Relaxed structures from a DFT study of B on Si's site next to interstitial Fe in Si (Fd-3m)

They can include metastable forms and reference structures, such as a clean host or a free molecule. Learned potentials proposed many of the starting structures, and made any amorphous part.

A periodic cell (BFeSi255, net moment 3 μB), relaxed in DD-r2SCAN (8.5% exact exchange):
257
Lattice="-10.8755 10.8755 10.8755 10.8755 -10.8755 10.8755 10.8755 10.8755 -10.8755" pbc="T T T"
Si 9.516 9.516 -9.516
Si 8.156 10.876 -8.157
Si 6.797 9.516 -6.797
Si 12.233 9.513 -6.797
Si 10.874 5.437 -5.436
Si 8.158 8.156 -5.438
Si 5.443 10.876 -5.433
Si 14.952 4.09 -4.066
Si 6.799 6.796 -4.079
Si 12.234 6.798 -4.075
Si 4.078 9.515 -4.079
Si 9.518 9.515 -4.077
Si 6.807 12.234 -4.069
Si 4.079 14.955 -4.081
Si 10.874 2.72 -2.72
Si 16.313 2.723 -2.716
Si 8.157 5.436 -2.72
Si 13.596 5.458 -2.698
Si 5.438 8.155 -2.721
Si 10.877 8.158 -2.716
Si 2.718 10.875 -2.719
Si 8.173 10.875 -2.705
Si 5.438 13.594 -2.72
Si 14.954 1.361 -1.359
Si 6.799 4.077 -1.36
Si 12.234 4.081 -1.359
Si 4.079 6.788 -1.369
Si 9.516 6.795 -1.361
Si 1.357 9.516 -1.359
Si 6.799 9.515 -1.36
Si 4.078 12.235 -1.36
Si 12.234 9.513 -1.349
Si 0.001 0.001 0
Si 5.438 -0.002 0
Si 2.717 2.718 0
Si 8.158 2.718 0
Si 13.594 2.722 0.001
Si 5.438 5.435 -0.001
Si 10.877 5.441 0.002
Si 2.718 8.151 -0.006
Si 8.157 8.154 -0.002
Si -0.003 10.875 0.001
Si 5.437 10.874 -0.001
Si 2.718 13.599 -0.005
Si 8.155 13.584 -0.008
Si 0 16.312 0
Si 9.516 -1.36 1.359
Si 1.356 1.362 1.361
Si 6.797 1.359 1.359
Si 12.233 1.36 1.357
Si 17.672 1.361 1.359
Si 4.078 4.078 1.359
Si 9.518 4.08 1.358
Si 14.95 4.084 1.363
Si 1.357 6.797 1.359
Si 6.799 6.797 1.359
Si 12.234 6.807 1.356
Si 4.077 9.513 1.357
Si 9.523 9.51 1.353
Si 1.359 12.237 1.357
Si 6.798 12.232 1.361
Si 4.078 14.953 1.359
Si 1.359 17.672 1.359
Si 10.876 -2.72 2.72
Si 16.313 -2.719 2.718
Si 2.719 -0.001 2.72
Si 8.156 -0.001 2.72
Si 13.594 0 2.719
Si -0.007 2.725 2.718
Si 5.443 2.723 2.72
Si 10.876 2.72 2.719
Si 16.312 2.722 2.719
Si 2.718 5.437 2.719
Si 13.593 5.449 2.72
Si 8.173 5.452 2.718
Si -0.003 8.158 2.719
Si 5.437 8.156 2.717
Si 10.912 8.199 2.719
Si 2.718 10.875 2.719
Si 8.163 10.866 2.71
Si -0.001 13.593 2.719
Si 5.438 13.593 2.72
Si 2.719 16.313 2.72
Si -0.005 19.027 2.72
Si 4.078 -4.078 4.08
Si 9.517 -4.079 4.081
Si 6.797 -1.36 4.08
Si 12.232 -1.358 4.081
Si -1.36 1.36 4.079
Si 4.08 1.361 4.079
Si 9.516 1.36 4.079
Si 14.956 1.36 4.08
Si -4.08 4.081 4.079
Si 1.358 4.078 4.079
Si 6.807 4.087 4.077
Si 12.237 4.081 4.075
Si -1.363 6.798 4.079
Si 4.078 6.796 4.079
Si 9.544 6.821 4.071
Si 1.359 9.513 4.08
Si 6.798 9.518 4.076
Si -1.363 12.232 4.075
Si 4.076 12.237 4.081
Si 9.503 12.234 4.077
Si 1.358 14.953 4.079
Si -1.369 17.662 4.077
Si 5.438 -5.435 5.442
Si 10.869 -5.441 5.444
Si 2.719 -2.718 5.441
Si 8.154 -2.719 5.442
Si 13.593 -2.72 5.437
Si 0.001 0 5.439
Si 5.436 0 5.441
Si 10.868 -0.001 5.445
Si -2.718 2.72 5.439
Si 2.718 2.718 5.439
Si 8.157 2.72 5.439
Si 13.594 2.72 5.437
Si -0.002 5.437 5.439
Si 5.438 5.436 5.437
Si 10.879 5.443 5.434
Si 8.155 8.149 5.427
Si -2.722 8.158 5.436
Si 2.718 8.151 5.442
Si 10.892 10.841 5.42
Si -0.001 10.876 5.437
Si 5.438 10.876 5.437
Si -2.724 13.59 5.434
Si 2.719 13.601 5.445
Si 9.509 -6.79 6.804
Si 6.791 -4.072 6.805
Si 12.232 -4.079 6.796
Si 4.075 -1.357 6.803
Si 9.504 -1.358 6.809
Si 1.362 1.356 6.801
Si 6.796 1.36 6.8
Si 12.234 1.36 6.797
Si -1.357 4.075 6.801
Si 4.079 4.075 6.799
Si 9.519 4.082 6.794
Si -4.077 6.795 6.796
Si 1.36 6.787 6.806
Si 6.797 6.795 6.796
Si 12.241 6.821 6.769
Si -6.792 9.51 6.79
Si -1.361 9.515 6.794
Si 4.078 9.516 6.797
Si 9.525 9.49 6.788
Si -4.102 12.228 6.769
Si 1.358 12.235 6.797
Si 6.798 12.237 6.796
Si -6.772 14.944 6.788
Si -1.364 14.95 6.794
Si 13.591 -5.452 8.143
Si 13.594 5.452 8.14
Si -2.733 10.875 8.14
Si 8.17 10.878 8.143
Si 10.869 -8.151 8.154
Si 8.15 -5.432 8.163
Si 5.431 -2.713 8.169
Si 10.871 -2.719 8.159
Si 2.717 0.001 8.168
Si 8.136 -0.002 8.177
Si 0.003 2.715 8.162
Si 5.436 2.717 8.16
Si 10.874 2.72 8.156
Si -2.718 5.436 8.156
Si 2.719 5.421 8.171
Si 8.158 5.437 8.155
Si 10.886 8.149 8.158
Si -5.436 8.154 8.156
Si 0 8.156 8.155
Si 5.438 8.156 8.154
Si -8.148 10.866 8.15
Si 2.719 10.876 8.157
Si -5.43 13.584 8.158
Si 9.517 -9.514 9.515
Si 6.791 -6.79 9.522
Si 12.232 -6.799 9.515
Si 9.508 -4.072 9.522
Si -1.331 1.352 9.54
Si 4.081 1.36 9.527
Si 9.513 1.36 9.517
Si 1.366 4.049 9.54
Si -4.078 4.077 9.514
Si 6.799 4.077 9.514
Si 12.236 4.087 9.506
Si -6.797 6.797 9.514
Si -1.359 6.796 9.514
Si 4.079 6.795 9.516
Si 9.517 6.795 9.515
Si -9.514 9.518 9.515
Si -4.079 9.515 9.514
Si 1.359 9.516 9.516
Si 6.806 9.515 9.507
Si -6.8 12.232 9.515
Si -1.369 12.234 9.506
Si 4.069 -4.044 9.551
Si 6.762 -1.351 9.551
Si 8.154 -8.153 10.875
Si 5.431 -5.426 10.882
Si 10.871 -5.435 10.875
Si 2.725 -2.664 10.931
Si 8.144 -2.713 10.882
Si 0.037 0 10.918
Si 5.382 -0.007 10.931
Si 2.718 2.682 10.918
Si 8.153 2.717 10.877
Si -5.437 5.435 10.875
Si 0.01 5.439 10.868
Si 5.44 5.437 10.873
Si -8.156 8.156 10.875
Si -2.717 8.155 10.875
Si 2.72 8.156 10.875
Si 8.158 8.156 10.874
Si -0.005 10.876 10.87
Si 5.443 10.876 10.87
Si 9.504 -6.785 12.237
Si 6.762 -4.044 12.244
Si 9.51 -1.357 12.238
Si 6.786 1.36 12.232
Si -1.351 4.069 12.209
Si 4.084 4.071 12.229
Si 9.514 4.075 12.234
Si -4.07 6.788 12.234
Si 1.362 6.796 12.237
Si 6.797 6.795 12.234
Si -6.795 9.513 12.236
Si 4.081 9.517 12.232
Si 1.525 1.194 12.328
Si 3.926 -1.208 12.387
Si 8.136 -5.418 13.593
Si 5.382 -2.664 13.588
B 2.733 -0.015 13.58
Si 8.145 0.001 13.596
Si 0.017 2.701 13.56
Si 5.395 2.682 13.595
Si -2.705 5.423 13.597
Si 2.728 5.431 13.585
Si 8.142 5.421 13.594
Si -5.432 8.151 13.595
Si 1.525 -1.266 14.788
Si 3.985 1.194 14.788
Fe 1.436 1.282 14.877
Si 6.773 4.049 14.947
Si 4.081 -4.068 14.955
Si 6.786 -1.363 14.955
Si -4.078 4.077 14.956
Si 1.36 4.091 14.953
Si 4.076 6.796 14.951
Si 5.436 -5.435 16.311
Si 2.718 -2.677 16.276
Si 5.395 0 16.276
Si -2.716 2.725 16.319
Si 2.753 2.701 16.296
Si 5.445 5.438 16.303
Si 1.36 1.358 17.685

A periodic cell (BFeSi255, charge +1, net moment 4 μB), relaxed in r2SCAN:
257
Lattice="-10.8885 10.8885 10.8885 10.8885 -10.8885 10.8885 10.8885 10.8885 -10.8885" pbc="T T T"
Si 9.528 9.524 -9.526
Si 8.165 10.887 -8.167
Si 6.806 9.525 -6.806
Si 12.246 9.528 -6.81
Si 9.523 12.25 -6.804
Si 6.803 14.971 -6.805
Si 5.443 5.446 -5.445
Si 8.166 8.165 -5.445
Si 13.605 8.166 -5.449
Si 5.442 10.888 -5.444
Si 8.16 13.611 -5.44
Si 4.084 4.084 -4.085
Si 9.516 4.092 -4.086
Si 14.995 4.123 -4.076
Si 6.801 6.808 -4.085
Si 12.245 6.787 -4.11
Si 9.528 9.527 -4.087
Si 6.795 12.25 -4.076
Si 10.87 2.735 -2.721
Si 8.159 5.451 -2.719
Si 13.596 5.451 -2.721
Si 5.44 8.17 -2.723
Si 10.886 8.155 -2.736
Si 8.167 10.891 -2.726
Si 5.429 13.614 -2.711
Si 2.722 16.334 -2.723
Si 9.525 1.361 -1.358
Si 14.966 1.359 -1.36
Si 1.36 4.083 -1.362
Si 6.803 4.083 -1.362
Si 12.246 4.08 -1.359
Si 4.084 6.806 -1.363
Si 9.526 6.806 -1.362
Si 6.809 9.527 -1.368
Si 12.248 9.521 -1.37
Si 1.36 14.978 -1.36
Si 1.36 20.415 -1.361
Si 1.357 9.554 -1.343
Si 4.056 12.255 -1.345
Si 5.444 0.002 -0.003
Si 10.888 0.001 0.002
Si 2.725 2.721 -0.005
Si 8.163 2.725 0.002
Si 13.608 2.721 0.003
Si 19.051 2.72 -0.004
Si 5.44 5.445 0.001
Si 10.885 5.447 0.001
Si 16.328 5.444 0
Si 2.708 8.165 -0.006
Si 8.165 8.17 0.001
Si 13.607 8.167 -0.001
Si -0.005 10.918 0.036
Si 5.453 10.907 -0.015
Si 10.888 10.885 -0.005
Si 2.692 13.62 0.03
Si 0 16.275 0.058
Si 4.106 9.521 1.321
Si 4.078 14.985 1.348
Si 4.082 -1.36 1.358
Si 9.525 -1.361 1.362
Si 1.36 1.361 1.357
Si 6.803 1.361 1.361
Si 12.252 1.356 1.364
Si 17.691 1.36 1.36
Si 4.081 4.082 1.361
Si 9.526 4.084 1.362
Si 14.97 4.084 1.363
Si 1.358 6.803 1.364
Si 6.801 6.809 1.358
Si 12.249 6.806 1.362
Si 9.527 9.528 1.361
Si 6.805 12.253 1.366
Si 1.221 12.398 1.431
Si 1.36 17.692 1.355
Si -1.195 14.811 1.522
Si 10.887 -2.723 2.721
Si 2.721 0.001 2.72
Si 8.16 -0.004 2.722
Si 13.618 -0.01 2.722
Si 0 2.721 2.723
Si 5.442 2.723 2.723
Si 10.888 2.721 2.724
Si 16.331 2.721 2.722
Si 2.719 5.442 2.723
Si 8.162 5.448 2.725
Si 13.613 5.45 2.723
Si -0.019 8.165 2.709
Si 5.438 8.171 2.733
Si 10.887 8.167 2.724
Si -2.694 10.915 2.717
Si 2.698 10.871 2.664
Si 8.166 10.891 2.724
B -0.007 13.585 2.748
Si 5.427 13.622 2.711
Si -2.663 16.271 2.723
Si 2.692 16.303 2.713
Si 0 19.049 2.723
Si -1.299 12.398 3.935
Fe 1.333 12.385 3.948
Si 1.221 14.902 3.935
Si 9.525 -4.084 4.083
Si 14.972 -4.084 4.083
Si 6.795 -1.368 4.083
Si 12.248 -1.362 4.083
Si 4.081 1.361 4.084
Si 9.523 1.36 4.083
Si 14.97 1.36 4.083
Si 1.364 4.08 4.088
Si 6.803 4.084 4.084
Si 12.249 4.087 4.083
Si -1.363 6.802 4.083
Si 4.077 6.804 4.086
Si 9.524 6.808 4.085
Si 1.354 9.513 4.071
Si 6.802 9.534 4.085
Si -4.065 9.551 4.081
Si 4.065 12.259 4.074
Si -4.079 14.975 4.084
Si 6.805 14.967 4.08
Si -1.364 17.688 4.082
Si 4.056 17.678 4.078
Si 10.888 -5.439 5.448
Si 8.167 -2.718 5.442
Si 13.61 -2.721 5.444
Si 0 0.001 5.442
Si 5.442 0 5.445
Si 10.888 0.002 5.443
Si 8.165 2.723 5.446
Si 13.609 2.724 5.444
Si -5.444 5.447 5.443
Si -0.001 5.442 5.443
Si 10.886 5.446 5.447
Si -2.727 8.168 5.436
Si -0.042 10.926 5.406
Si 5.423 10.886 5.447
Si -2.694 13.616 5.418
Si -0.005 16.297 5.415
Si 2.729 2.722 5.454
Si 5.445 5.445 5.45
Si 2.722 8.169 5.451
Si 8.162 8.166 5.452
Si 10.888 10.88 5.452
Si 2.698 13.669 5.462
Si 9.527 -6.805 6.804
Si 6.809 -4.076 6.806
Si 12.248 -4.074 6.812
Si 4.079 -1.361 6.802
Si 9.528 -1.357 6.806
Si 14.968 -1.358 6.806
Si 1.359 1.361 6.806
Si 6.806 1.362 6.808
Si 12.246 1.366 6.805
Si -1.363 4.083 6.805
Si 4.097 4.081 6.821
Si 9.528 4.082 6.809
Si 14.97 4.086 6.804
Si -4.084 6.808 6.805
Si 1.359 6.803 6.805
Si 6.809 6.8 6.814
Si 12.249 6.805 6.807
Si -6.804 9.531 6.802
Si -1.375 9.537 6.796
Si 4.083 9.519 6.813
Si 9.529 9.514 6.819
Si 6.802 12.248 6.799
Si -4.065 12.252 6.782
Si 1.354 12.262 6.819
Si 8.165 -5.445 8.163
Si 13.607 -5.443 8.166
Si 5.44 -2.721 8.163
Si 10.886 -2.708 8.178
Si 2.721 0 8.165
Si 8.166 0.001 8.168
Si 13.605 0.005 8.167
Si -0.001 2.723 8.167
Si 5.468 2.722 8.191
Si 10.888 2.722 8.172
Si -2.723 5.446 8.163
Si 2.727 5.444 8.169
Si 8.172 5.438 8.18
Si 10.888 8.143 8.19
Si -5.445 8.17 8.163
Si 0.004 8.177 8.156
Si 5.448 8.159 8.174
Si -8.166 10.888 8.165
Si -2.727 10.897 8.165
Si 2.722 10.882 8.164
Si 8.162 10.881 8.166
Si -5.434 13.611 8.153
Si 5.438 13.6 8.162
Si 6.801 -6.802 9.524
Si 4.084 -4.081 9.527
Si 9.526 -4.082 9.527
Si 6.801 -1.359 9.524
Si -1.363 1.361 9.529
Si 4.084 1.362 9.528
Si 9.525 1.362 9.534
Si -4.085 4.085 9.526
Si 1.361 4.084 9.527
Si -6.807 6.81 9.523
Si -1.364 6.813 9.519
Si 4.089 6.799 9.534
Si -4.084 9.528 9.525
Si 1.359 9.528 9.53
Si 6.809 9.519 9.533
Si 9.524 12.248 9.525
Si -6.799 12.25 9.518
Si 6.844 4.075 9.567
Si 9.535 6.768 9.565
Si 10.886 -5.445 10.886
Si 8.159 -2.725 10.882
Si 5.443 0.001 10.887
Si -2.724 2.727 10.889
Si 2.723 2.723 10.889
Si 5.456 5.437 10.896
Si -5.442 5.452 10.881
Si 0.001 5.451 10.882
Si -8.166 8.168 10.887
Si -2.723 8.17 10.887
Si 2.727 8.164 10.889
Si 8.172 8.153 10.895
Si 5.445 10.883 10.888
Si 10.886 10.886 10.887
Si 8.226 2.721 10.95
Si 9.526 -6.806 12.248
Si 6.803 -4.082 12.249
Si 4.084 -1.359 12.249
Si 9.516 -1.358 12.241
Si 1.361 1.36 12.247
Si 6.809 1.36 12.247
Si -1.359 4.087 12.246
Si -4.085 6.807 12.248
Si 1.361 6.806 12.249
Si 4.086 4.081 12.252
Si 6.844 6.765 12.258
Si 4.097 9.512 12.252
Si 8.163 -5.446 13.608
Si 5.455 -2.708 13.61
Si 2.721 0.001 13.61
Si 0 2.723 13.61
Si 5.45 2.721 13.612
Si -2.724 5.444 13.606
Si 2.723 5.444 13.61
Si 5.468 8.142 13.611
Si -5.459 8.156 13.608
Si 4.089 -4.074 14.971
Si 1.361 -1.361 14.972
Si -1.358 1.358 14.975
Si 4.084 1.364 14.969
Si 1.361 4.086 14.973
Si 2.722 -2.721 16.334
Si 5.446 0.004 16.329
Si -2.722 2.72 16.331
Si 2.721 2.723 16.332
Si -5.436 5.459 16.315
Si 1.361 1.361 17.694
Si -0.002 2.721 19.054

A periodic cell (BFeSi255, net moment 3 μB), relaxed in r2SCAN:
257
Lattice="-10.8885 10.8885 10.8885 10.8885 -10.8885 10.8885 10.8885 10.8885 -10.8885" pbc="T T T"
Si 9.528 9.527 -9.528
Si 8.166 10.889 -8.167
Si 6.805 9.527 -6.805
Si 12.247 9.525 -6.805
Si 10.887 5.443 -5.443
Si 8.167 8.166 -5.445
Si 5.449 10.889 -5.44
Si 14.97 4.095 -4.071
Si 6.806 6.804 -4.084
Si 12.248 6.806 -4.08
Si 4.083 9.526 -4.084
Si 9.529 9.526 -4.082
Si 6.815 12.248 -4.074
Si 4.084 14.973 -4.086
Si 10.887 2.723 -2.723
Si 16.333 2.726 -2.72
Si 8.167 5.442 -2.724
Si 13.612 5.465 -2.701
Si 5.444 8.165 -2.724
Si 10.89 8.168 -2.718
Si 2.721 10.888 -2.722
Si 8.183 10.888 -2.708
Si 5.444 13.61 -2.723
Si 14.972 1.363 -1.361
Si 6.806 4.082 -1.362
Si 12.248 4.086 -1.36
Si 4.084 6.795 -1.371
Si 9.528 6.803 -1.363
Si 6.807 9.526 -1.361
Si 4.083 12.249 -1.362
Si 12.248 9.525 -1.35
Si 0.001 0.001 -0.001
Si 5.444 -0.002 0
Si 2.721 2.721 -0.001
Si 8.167 2.721 0
Si 13.61 2.725 0.001
Si 5.444 5.442 -0.001
Si 10.89 5.448 0.002
Si 2.721 8.16 -0.006
Si 8.166 8.164 -0.002
Si 5.444 10.887 0
Si 2.721 13.615 -0.005
Si 8.166 13.6 -0.007
Si 0 16.331 0
Si 9.528 -1.362 1.361
Si 1.358 1.364 1.362
Si 6.805 1.361 1.361
Si 12.247 1.361 1.358
Si 17.693 1.363 1.361
Si 4.083 4.082 1.36
Si 9.53 4.084 1.36
Si 14.968 4.089 1.364
Si 1.359 6.805 1.361
Si 6.807 6.805 1.36
Si 12.248 6.816 1.359
Si 4.082 9.524 1.358
Si 9.533 9.521 1.355
Si 6.806 12.247 1.363
Si 1.36 12.251 1.358
Si 4.083 14.971 1.361
Si 1.361 17.693 1.361
Si 10.889 -2.723 2.723
Si 16.333 -2.723 2.721
Si 2.722 -0.001 2.723
Si 8.166 -0.001 2.723
Si 13.611 0 2.722
Si -0.007 2.729 2.722
Si 5.449 2.726 2.723
Si 10.889 2.723 2.723
Si 16.331 2.725 2.722
Si 2.721 5.444 2.722
Si 8.183 5.458 2.722
Si 13.609 5.455 2.724
Si -0.003 8.167 2.722
Si 5.444 8.166 2.721
Si 10.925 8.21 2.723
Si 2.721 10.888 2.722
Si 8.173 10.879 2.713
Si -0.001 13.609 2.723
Si 5.445 13.609 2.723
Si 2.722 16.332 2.723
Si -0.005 19.049 2.723
Si 4.083 -4.083 4.085
Si 9.529 -4.085 4.086
Si 6.805 -1.362 4.085
Si 12.246 -1.36 4.086
Si -1.362 1.362 4.084
Si 4.085 1.363 4.084
Si 9.527 1.362 4.084
Si 14.974 1.361 4.085
Si -4.085 4.086 4.084
Si 1.36 4.083 4.084
Si 6.815 4.092 4.082
Si 12.252 4.086 4.08
Si -1.365 6.806 4.084
Si 4.083 6.805 4.083
Si 9.556 6.829 4.076
Si 1.36 9.525 4.085
Si 6.806 9.529 4.08
Si -1.365 12.247 4.08
Si 9.519 12.247 4.081
Si 4.081 12.252 4.086
Si 1.36 14.972 4.084
Si -1.37 17.683 4.082
Si 5.445 -5.442 5.449
Si 10.883 -5.45 5.449
Si 2.722 -2.721 5.447
Si 8.164 -2.723 5.449
Si 13.609 -2.723 5.443
Si 0.001 0 5.445
Si 5.443 0 5.447
Si -2.722 2.723 5.445
Si 2.721 2.721 5.445
Si 8.167 2.723 5.446
Si 13.61 2.723 5.443
Si -0.002 5.443 5.445
Si 5.444 5.443 5.444
Si 10.892 5.45 5.44
Si -2.726 8.168 5.443
Si 2.721 8.161 5.449
Si 8.166 8.159 5.434
Si -0.001 10.889 5.443
Si 5.445 10.889 5.443
Si 10.909 10.857 5.423
Si -2.728 13.606 5.44
Si 10.881 -0.001 5.451
Si 2.722 13.617 5.451
Si 9.52 -6.799 6.812
Si 6.799 -4.077 6.813
Si 12.247 -4.085 6.804
Si 4.079 -1.358 6.812
Si 9.515 -1.36 6.818
Si 1.363 1.358 6.809
Si 6.804 1.362 6.809
Si 12.248 1.362 6.805
Si -1.358 4.08 6.809
Si 4.084 4.08 6.807
Si 9.53 4.087 6.802
Si -4.082 6.803 6.805
Si 1.362 6.795 6.814
Si 6.806 6.804 6.804
Si 12.256 6.829 6.777
Si -6.799 9.521 6.799
Si -1.363 9.526 6.803
Si 4.083 9.527 6.805
Si 9.539 9.504 6.793
Si -4.108 12.243 6.777
Si 1.36 12.25 6.805
Si 6.807 12.252 6.804
Si -6.782 14.959 6.793
Si -1.365 14.968 6.802
Si 13.611 5.458 8.15
Si -2.737 10.888 8.15
Si 10.883 -8.161 8.161
Si 13.608 -5.46 8.151
Si 8.16 -5.438 8.173
Si 5.437 -2.716 8.179
Si 10.884 -2.723 8.169
Si 2.72 0.001 8.178
Si 8.145 -0.002 8.187
Si 0.004 2.718 8.172
Si 5.442 2.72 8.17
Si 10.887 2.723 8.166
Si -2.721 5.442 8.166
Si 2.722 5.427 8.181
Si 8.168 5.443 8.165
Si -5.442 8.164 8.166
Si 0 8.166 8.165
Si 5.445 8.166 8.164
Si 10.898 8.159 8.167
Si -8.158 10.879 8.159
Si 2.722 10.889 8.166
Si 8.181 10.891 8.151
Si -5.438 13.6 8.167
Si 9.529 -9.525 9.526
Si 6.799 -6.798 9.534
Si 12.247 -6.807 9.526
Si 9.519 -4.077 9.534
Si 12.247 -1.362 9.527
Si 4.085 1.362 9.539
Si 9.524 1.362 9.529
Si -4.083 4.082 9.526
Si 6.807 4.082 9.526
Si 12.25 4.092 9.517
Si -6.805 6.805 9.526
Si -1.36 6.804 9.526
Si 4.084 6.803 9.527
Si 9.528 6.804 9.526
Si -9.525 9.529 9.526
Si -4.083 9.526 9.526
Si 1.361 9.527 9.527
Si 6.815 9.526 9.517
Si -6.808 12.247 9.526
Si -1.37 12.248 9.517
Si 4.073 -4.047 9.564
Si 6.769 -1.352 9.564
Si -1.333 1.354 9.552
Si 1.367 4.054 9.552
Si 8.164 -8.162 10.888
Si 5.437 -5.432 10.895
Si 10.884 -5.442 10.888
Si 2.727 -2.665 10.945
Si 8.153 -2.716 10.895
Si 0.036 0.001 10.932
Si 5.387 -0.005 10.945
Si 10.885 0 10.89
Si 2.721 2.685 10.932
Si 8.162 2.72 10.89
Si -5.443 5.442 10.888
Si 0.01 5.444 10.882
Si 5.446 5.444 10.886
Si -8.165 8.166 10.888
Si -2.72 8.165 10.888
Si 2.723 8.166 10.888
Si 8.168 8.166 10.887
Si -0.005 10.889 10.883
Si 5.45 10.889 10.882
Si 6.794 1.362 12.248
Si -1.349 4.071 12.226
Si 4.089 4.077 12.243
Si 9.526 4.08 12.248
Si -4.074 6.795 12.249
Si 6.805 6.803 12.249
Si 4.086 9.528 12.246
Si 9.515 -6.793 12.251
Si 6.769 -4.047 12.259
Si 9.521 -1.358 12.253
Si 1.526 1.195 12.346
Si 1.363 6.804 12.252
Si -6.802 9.524 12.25
Si 3.928 -1.206 12.405
Si 8.145 -5.423 13.609
Si 5.387 -2.665 13.606
B 2.731 -0.009 13.601
Si 8.155 0.001 13.612
Si 0.021 2.701 13.58
Si 5.4 2.685 13.612
Si -2.707 5.429 13.613
Si 2.731 5.437 13.602
Si 8.152 5.427 13.61
Si -5.438 8.16 13.611
Si 1.526 -1.265 14.806
Si 3.987 1.195 14.806
Fe 1.444 1.277 14.888
Si 4.085 -4.072 14.973
Si 6.794 -1.363 14.973
Si -4.082 4.081 14.974
Si 1.363 4.091 14.97
Si 6.781 4.054 14.965
Si 4.081 6.804 14.969
Si 5.442 -5.441 16.331
Si 2.721 -2.678 16.296
Si 5.4 0.001 16.296
Si -2.717 2.727 16.338
Si 2.753 2.701 16.312
Si 5.451 5.444 16.322
Si 1.363 1.359 17.702
